Relaxed crystal structures

KPO3 (P212121), relaxed in r2SCAN:
{"group": "P2_12_12_1", "cell": {"a": 4.451, "b": 5.772, "c": 12.486}, "sites": [["K", "4a", 0.2203, 0.1881, 0.1447], ["P", "4a", 0.1709, 0.8002, 0.9262], ["O", "4a", 0.1775, 0.2735, 0.5391], ["O", "4a", 0.2283, 0.05, 0.9056], ["O", "4a", 0.2342, 0.6231, 0.8428]]}

BeCO3 (P213), relaxed in r2SCAN:
{"group": "P2_13", "cell": {"a": 6.783}, "sites": [["Be", "4a", 0.0579, 0.0579, 0.0579], ["C", "4a", 0.6323, 0.6323, 0.6323], ["O", "12b", 0.9043, 0.2212, 0.0197]]}

LiPO3 (P4122), relaxed in r2SCAN:
{"group": "P4_122", "cell": {"a": 5.251, "c": 9.691}, "sites": [["Li", "4c", 0.5349, 0.5349, 0.375], ["P", "4a", 0, 0.2313, 0], ["O", "4c", 0.9656, 0.9656, 0.375], ["O", "8d", 0.2394, 0.3773, 0.0219]]}

BeSiO3 (P4122), relaxed in r2SCAN:
{"group": "P4_122", "cell": {"a": 4.966, "c": 9.487}, "sites": [["Be", "4c", 0.5177, 0.5177, 0.375], ["Si", "4a", 0, 0.2676, 0], ["O", "4c", 0.9408, 0.9408, 0.375], ["O", "8d", 0.2671, 0.4547, 0.0143]]}

BeSiO3 (Cmme), relaxed in r2SCAN:
{"group": "Cmme", "cell": {"a": 4.875, "b": 8.654, "c": 5.454}, "sites": [["Be", "4a", 0.25, 0, 0], ["Si", "4g", 0, 0.25, 0.3149], ["O", "4f", 0.25, 0.25, 0.5], ["O", "8m", 0, 0.0967, 0.1436]]}
